Relaxed structures: Fr2Li3I5

In Fr2Li3I5, a fraction x of the I atoms was replaced by Br. Every composition used one cell of 10 atoms with 5 of these sites, and the atoms and the lattice relaxed.

Fr2Li3I5 (C2/m), relaxed in PBEsol (our DFT code):
{"group": "C2/m", "cell": {"a": 16.802, "b": 4.669, "c": 10.769, "beta": 114.81}, "sites": [["Fr", "4i", 0.1846, 0, 0.7254], ["I", "2d", 0, 0.5, 0.5], ["I", "4i", 0.1009, 0.5, 0.9421], ["I", "4i", 0.1363, 0, 0.2997], ["Li", "2a", 0, 0, 0], ["Li", "4i", 0.0489, 0.5, 0.289]]}

Fr2Li3I5 (C2/m), relaxed in SOGGA (VASP):
{"group": "C2/m", "cell": {"a": 16.724, "b": 4.646, "c": 10.683, "beta": 114.62}, "sites": [["Fr", "4i", 0.1838, 0, 0.725], ["I", "2d", 0, 0.5, 0.5], ["I", "4i", 0.1011, 0.5, 0.9433], ["I", "4i", 0.1366, 0, 0.2996], ["Li", "2a", 0, 0, 0], ["Li", "4i", 0.0489, 0.5, 0.2877]]}

Fr2Li3I5 (C2/m), relaxed in r2SCAN+D3(BJ)-ATM (our DFT code):
{"group": "C2/m", "cell": {"a": 17.09, "b": 4.67, "c": 10.933, "beta": 115.25}, "sites": [["Fr", "4i", 0.1864, 0, 0.7256], ["I", "2d", 0, 0.5, 0.5], ["I", "4i", 0.1, 0.5, 0.9406], ["I", "4i", 0.1363, 0, 0.3041], ["Li", "2a", 0, 0, 0], ["Li", "4i", 0.0482, 0.5, 0.2918]]}

Fr2Li3I4Br (C2/m), relaxed in PBEsol (our DFT code):
{"group": "C2/m", "cell": {"a": 16.513, "b": 4.633, "c": 10.533, "beta": 115.19}, "sites": [["Br", "2d", 0, 0.5, 0.5], ["Fr", "4i", 0.179, 0, 0.715], ["I", "4i", 0.1024, 0.5, 0.9418], ["I", "4i", 0.1364, 0, 0.3079], ["Li", "2a", 0, 0, 0], ["Li", "4i", 0.0464, 0.5, 0.3037]]}

Fr2Li3I4Br (C2/m), relaxed in SOGGA (VASP):
{"group": "C2/m", "cell": {"a": 16.438, "b": 4.612, "c": 10.456, "beta": 115.07}, "sites": [["Br", "2d", 0, 0.5, 0.5], ["Fr", "4i", 0.1781, 0, 0.7142], ["I", "4i", 0.1028, 0.5, 0.9434], ["I", "4i", 0.1364, 0, 0.3077], ["Li", "2a", 0, 0, 0], ["Li", "4i", 0.0462, 0.5, 0.302]]}

Fr2Li3I4Br (C2/m), relaxed in r2SCAN+D3(BJ)-ATM (our DFT code):
{"group": "C2/m", "cell": {"a": 16.732, "b": 4.648, "c": 10.68, "beta": 115.33}, "sites": [["Br", "2d", 0, 0.5, 0.5], ["Fr", "4i", 0.1802, 0, 0.7145], ["I", "4i", 0.1025, 0.5, 0.9407], ["I", "4i", 0.1348, 0, 0.3096], ["Li", "2a", 0, 0, 0], ["Li", "4i", 0.0447, 0.5, 0.3043]]}

Fr2Li3I2Br3 (C2/m), relaxed in PBEsol (our DFT code):
{"group": "C2/m", "cell": {"a": 16.115, "b": 4.587, "c": 10.162, "beta": 115.86}, "sites": [["Br", "2d", 0, 0.5, 0.5], ["Br", "4i", 0.0956, 0.5, 0.9399], ["Fr", "4i", 0.1792, 0, 0.7345], ["I", "4i", 0.1389, 0, 0.3076], ["Li", "2a", 0, 0, 0], ["Li", "4i", 0.044, 0.5, 0.2937]]}

Fr2Li3I2Br3 (C2/m), relaxed in SOGGA (VASP):
{"group": "C2/m", "cell": {"a": 16.064, "b": 4.558, "c": 10.105, "beta": 115.83}, "sites": [["Br", "2d", 0, 0.5, 0.5], ["Br", "4i", 0.0952, 0.5, 0.941], ["Fr", "4i", 0.1786, 0, 0.7347], ["I", "4i", 0.14, 0, 0.3087], ["Li", "2a", 0, 0, 0], ["Li", "4i", 0.0445, 0.5, 0.2934]]}

Fr2Li3I2Br3 (C2/m), relaxed in r2SCAN+D3(BJ)-ATM (our DFT code):
{"group": "C2/m", "cell": {"a": 16.347, "b": 4.594, "c": 10.283, "beta": 116.06}, "sites": [["Br", "2d", 0, 0.5, 0.5], ["Br", "4i", 0.095, 0.5, 0.9384], ["Fr", "4i", 0.1808, 0, 0.7354], ["I", "4i", 0.1374, 0, 0.3079], ["Li", "2a", 0, 0, 0], ["Li", "4i", 0.0428, 0.5, 0.2951]]}

Fr2Li3IBr4 (Cm), relaxed in PBEsol (our DFT code):
{"group": "Cm", "cell": {"a": 15.993, "b": 4.378, "c": 10.132, "beta": 114.06}, "sites": [["Br", "2a", 0.0014, 0.5, 0.4988], ["Br", "2a", 0.1274, 0, 0.2989], ["Br", "2a", 0.3711, 0.5, 0.7024], ["Br", "2a", 0.4016, 0, 0.0637], ["Fr", "2a", 0.19, 0, 0.7136], ["Fr", "2a", 0.3169, 0.5, 0.2863], ["I", "2a", 0.1031, 0.5, 0.9447], ["Li", "2a", 0.0458, 0.5, 0.2875], ["Li", "2a", 0.4503, 0, 0.6996], ["Li", "2a", 0.4924, 0.5, 0.0045]]}

Fr2Li3IBr4 (Cm), relaxed in SOGGA (VASP):
{"group": "Cm", "cell": {"a": 15.929, "b": 4.36, "c": 10.072, "beta": 113.91}, "sites": [["Br", "2a", 0.0015, 0.5, 0.4989], ["Br", "2a", 0.1275, 0, 0.2983], ["Br", "2a", 0.3716, 0.5, 0.704], ["Br", "2a", 0.4011, 0, 0.0627], ["Fr", "2a", 0.1893, 0, 0.713], ["Fr", "2a", 0.3174, 0.5, 0.2868], ["I", "2a", 0.1034, 0.5, 0.9458], ["Li", "2a", 0.0456, 0.5, 0.286], ["Li", "2a", 0.4505, 0, 0.7011], ["Li", "2a", 0.4921, 0.5, 0.0034]]}

Fr2Li3IBr4 (Cm), relaxed in r2SCAN+D3(BJ)-ATM (our DFT code):
{"group": "Cm", "cell": {"a": 16.244, "b": 4.362, "c": 10.263, "beta": 114.36}, "sites": [["Br", "2a", 0.0011, 0.5, 0.4987], ["Br", "2a", 0.1269, 0, 0.3018], ["Br", "2a", 0.372, 0.5, 0.6996], ["Br", "2a", 0.4028, 0, 0.0645], ["Fr", "2a", 0.1919, 0, 0.7135], ["Fr", "2a", 0.3147, 0.5, 0.2862], ["I", "2a", 0.1026, 0.5, 0.9432], ["Li", "2a", 0.0445, 0.5, 0.2903], ["Li", "2a", 0.4517, 0, 0.698], ["Li", "2a", 0.4918, 0.5, 0.0042]]}

Fr2Li3Br5 (C2/m), relaxed in PBEsol (our DFT code):
{"group": "C2/m", "cell": {"a": 15.772, "b": 4.347, "c": 9.97, "beta": 114.43}, "sites": [["Br", "2d", 0, 0.5, 0.5], ["Br", "4i", 0.0971, 0.5, 0.9396], ["Br", "4i", 0.1289, 0, 0.295], ["Fr", "4i", 0.1873, 0, 0.726], ["Li", "2a", 0, 0, 0], ["Li", "4i", 0.0469, 0.5, 0.2899]]}

Fr2Li3Br5 (C2/m), relaxed in SOGGA (VASP):
{"group": "C2/m", "cell": {"a": 15.694, "b": 4.334, "c": 9.912, "beta": 114.28}, "sites": [["Br", "2d", 0, 0.5, 0.5], ["Br", "4i", 0.0975, 0.5, 0.9407], ["Br", "4i", 0.1288, 0, 0.2944], ["Fr", "4i", 0.1867, 0, 0.7255], ["Li", "2a", 0, 0, 0], ["Li", "4i", 0.0466, 0.5, 0.2887]]}

Fr2Li3Br5 (C2/m), relaxed in r2SCAN+D3(BJ)-ATM (our DFT code):
{"group": "C2/m", "cell": {"a": 16.039, "b": 4.324, "c": 10.067, "beta": 114.79}, "sites": [["Br", "2d", 0, 0.5, 0.5], ["Br", "4i", 0.0961, 0.5, 0.9388], ["Br", "4i", 0.1284, 0, 0.2984], ["Fr", "4i", 0.1894, 0, 0.7259], ["Li", "2a", 0, 0, 0], ["Li", "4i", 0.0456, 0.5, 0.2919]]}
